Relaxed structures: Fm-3m Ag(111) on P63/mmc GaS(0001)

13 cells of Ag(111) on 9 of GaS(0001), with [4-1-3] along [11-20]; the film is strained by +3.1% and +3.1% in the plane and −2.3% along its normal. The learned potential PET-MAD placed the film on the substrate, for up to three pairs of terminations. DFT then relaxed up to 6 Å on each side of the interface, with the rest of the substrate held and the rest of the film rigid, and the same atoms of each slab alone.

The interface (Ag65Ga54S54), relaxed in r2SCAN+rVV10:
173
Lattice="10.7352 0 0 -5.3676 9.2969 0 0 0 46.08" pbc="T T F"
S 0 2.069 7.062
S 3.579 2.069 7.062
S 7.157 2.069 7.062
S -1.789 5.168 7.062
S 1.789 5.168 7.062
S 5.368 5.168 7.062
S -3.578 8.267 7.062
S 0 8.267 7.062
S 3.578 8.267 7.062
Ga 1.789 1.036 8.142
Ga 5.368 1.036 8.142
Ga 8.946 1.036 8.142
Ga 0 4.135 8.142
Ga 3.578 4.135 8.142
Ga 7.157 4.135 8.142
Ga -1.789 7.234 8.142
Ga 1.789 7.234 8.142
Ga 5.368 7.234 8.142
Ga 1.791 1.032 10.588
Ga 5.369 1.032 10.588
Ga 8.948 1.032 10.588
Ga 0.002 4.131 10.588
Ga 3.58 4.131 10.588
Ga 7.159 4.131 10.588
Ga -1.787 7.23 10.588
Ga 1.791 7.23 10.588
Ga 5.369 7.23 10.588
S 0 2.066 11.664
S 3.578 2.066 11.664
S 7.157 2.066 11.664
S -1.789 5.165 11.664
S 1.789 5.165 11.664
S 5.368 5.165 11.664
S -3.578 8.264 11.664
S 0 8.264 11.664
S 3.578 8.264 11.664
S 1.789 1.033 14.816
S 5.368 1.033 14.816
S 8.946 1.033 14.816
S 0 4.132 14.816
S 3.578 4.132 14.816
S 7.157 4.132 14.816
S -1.789 7.231 14.816
S 1.789 7.231 14.816
S 5.368 7.231 14.816
Ga 0 2.066 15.889
Ga 3.578 2.066 15.889
Ga 7.157 2.066 15.889
Ga -1.789 5.165 15.889
Ga 1.789 5.165 15.889
Ga 5.368 5.165 15.889
Ga -3.578 8.264 15.889
Ga 0 8.264 15.889
Ga 3.578 8.264 15.889
Ga 0 2.066 18.326
Ga 3.578 2.066 18.326
Ga 7.157 2.066 18.326
Ga -1.789 5.165 18.326
Ga 1.789 5.165 18.326
Ga 5.368 5.165 18.326
Ga -3.578 8.264 18.326
Ga 0 8.264 18.326
Ga 3.578 8.264 18.326
S 1.789 1.033 19.4
S 5.368 1.033 19.4
S 8.946 1.033 19.4
S 0 4.132 19.4
S 3.578 4.132 19.4
S 7.157 4.132 19.4
S -1.789 7.231 19.4
S 1.789 7.231 19.4
S 5.368 7.231 19.4
S 0 2.066 22.551
S 3.578 2.066 22.551
S 7.157 2.066 22.551
S -1.789 5.165 22.551
S 1.789 5.165 22.551
S 5.368 5.165 22.551
S -3.578 8.264 22.551
S 0 8.264 22.551
S 3.578 8.264 22.551
Ga 1.793 1.033 23.622
Ga 5.368 1.031 23.623
Ga 8.95 1.034 23.621
Ga 0.003 4.13 23.614
Ga 3.58 4.133 23.618
Ga 7.156 4.132 23.623
Ga -1.79 7.228 23.622
Ga 1.79 7.23 23.612
Ga 5.368 7.233 23.623
Ga 0.007 4.123 26.042
Ga 3.588 4.14 26.046
Ga 1.783 7.233 26.04
Ga 1.805 1.031 26.051
Ga 5.372 1.027 26.06
Ga 8.948 1.036 26.056
Ga 7.16 4.128 26.059
Ga -1.789 7.22 26.051
Ga 5.366 7.237 26.052
S 1.787 5.169 27.14
S 0.02 2.063 27.155
S 3.59 2.078 27.159
S 7.157 2.063 27.166
S -1.778 5.149 27.16
S 5.366 5.178 27.161
S -0.006 8.244 27.159
S -3.576 8.261 27.16
S 3.562 8.267 27.155
Ag 2.993 0.2 29.926
Ag 5.915 0.923 29.938
Ag 8.773 1.653 29.932
Ag 0.891 2.349 29.878
Ag 3.81 3.015 29.887
Ag 6.713 3.771 29.936
Ag -1.159 4.544 29.879
Ag 1.765 5.208 29.853
Ag 4.681 5.883 29.886
Ag -3.191 6.662 29.925
Ag -0.274 7.401 29.88
Ag 2.645 8.075 29.885
Ag 5.492 8.78 29.925
Ag 2.17 3.541 32.128
Ag 0.128 5.695 32.127
Ag 3.01 6.387 32.129
Ag 1.353 0.695 32.16
Ag 4.25 1.384 32.165
Ag 7.138 2.112 32.181
Ag -0.711 2.858 32.15
Ag 5.047 4.234 32.153
Ag -2.78 4.976 32.163
Ag 5.886 7.104 32.16
Ag -1.927 7.827 32.16
Ag 0.974 8.534 32.153
Ag 3.84 9.269 32.163
Ag 7.574 0.458 34.425
Ag -0.271 1.173 34.425
Ag 2.619 1.889 34.425
Ag 5.51 2.604 34.425
Ag 8.4 3.319 34.425
Ag 0.555 4.034 34.425
Ag 3.445 4.749 34.425
Ag 6.335 5.464 34.425
Ag -1.509 6.179 34.425
Ag 1.381 6.895 34.425
Ag 4.271 7.61 34.425
Ag -3.574 8.325 34.425
Ag -0.684 9.04 34.425
Ag 3.036 0.219 36.717
Ag 5.926 0.934 36.717
Ag 8.816 1.649 36.717
Ag 0.971 2.365 36.717
Ag 3.862 3.08 36.717
Ag 6.752 3.795 36.717
Ag -1.093 4.51 36.717
Ag 1.797 5.225 36.717
Ag 4.687 5.94 36.717
Ag -3.158 6.655 36.717
Ag -0.267 7.371 36.717
Ag 2.623 8.086 36.717
Ag 5.513 8.801 36.717
Ag 1.382 0.697 39.011
Ag 4.272 1.412 39.011
Ag 7.163 2.127 39.011
Ag -0.682 2.842 39.011
Ag 2.208 3.557 39.011
Ag 5.098 4.273 39.011
Ag -2.747 4.988 39.011
Ag 0.144 5.703 39.011
Ag 3.034 6.418 39.011
Ag 5.924 7.133 39.011
Ag -1.921 7.848 39.011
Ag 0.969 8.563 39.011
Ag 3.86 9.279 39.011

The strained slab of Fm-3m Ag(111) alone (Ag65), relaxed in r2SCAN+rVV10:
65
Lattice="10.7352 0 0 -5.3676 9.2969 0 0 0 22.4" pbc="T T F"
Ag 2.999 0.208 6.66
Ag 5.889 0.923 6.659
Ag 8.779 1.638 6.66
Ag 0.932 2.353 6.66
Ag 3.824 3.068 6.66
Ag 6.714 3.784 6.66
Ag -1.131 4.499 6.66
Ag 1.76 5.213 6.66
Ag 4.649 5.929 6.66
Ag -3.195 6.644 6.66
Ag -0.305 7.359 6.66
Ag 2.586 8.075 6.66
Ag 5.476 8.789 6.66
Ag 1.345 0.678 8.921
Ag 4.236 1.393 8.921
Ag 7.126 2.108 8.921
Ag -0.72 2.824 8.921
Ag 2.171 3.538 8.921
Ag 5.061 4.253 8.921
Ag -2.784 4.969 8.921
Ag 0.106 5.684 8.921
Ag 2.996 6.399 8.921
Ag 5.886 7.114 8.921
Ag -1.959 7.829 8.921
Ag 0.932 8.545 8.921
Ag 3.823 9.259 8.921
Ag 7.546 0.445 11.197
Ag -0.298 1.16 11.197
Ag 2.592 1.875 11.197
Ag 5.482 2.591 11.197
Ag 8.372 3.306 11.197
Ag 0.527 4.021 11.197
Ag 3.418 4.736 11.197
Ag 6.308 5.451 11.197
Ag -1.537 6.166 11.197
Ag 1.353 6.881 11.197
Ag 4.243 7.597 11.197
Ag -3.602 8.312 11.197
Ag -0.711 9.027 11.197
Ag 3.008 0.206 13.488
Ag 5.898 0.921 13.488
Ag 8.789 1.636 13.488
Ag 0.943 2.351 13.488
Ag 3.834 3.067 13.488
Ag 6.724 3.782 13.488
Ag -1.121 4.497 13.488
Ag 1.769 5.212 13.488
Ag 4.66 5.927 13.488
Ag -3.185 6.642 13.488
Ag -0.295 7.357 13.488
Ag 2.595 8.073 13.488
Ag 5.485 8.788 13.488
Ag 1.355 0.684 15.782
Ag 4.245 1.399 15.782
Ag 7.135 2.114 15.782
Ag -0.71 2.829 15.782
Ag 2.18 3.544 15.782
Ag 5.071 4.259 15.782
Ag -2.774 4.975 15.782
Ag 0.116 5.69 15.782
Ag 3.006 6.405 15.782
Ag 5.896 7.12 15.782
Ag -1.949 7.835 15.782
Ag 0.942 8.55 15.782
Ag 3.832 9.265 15.782
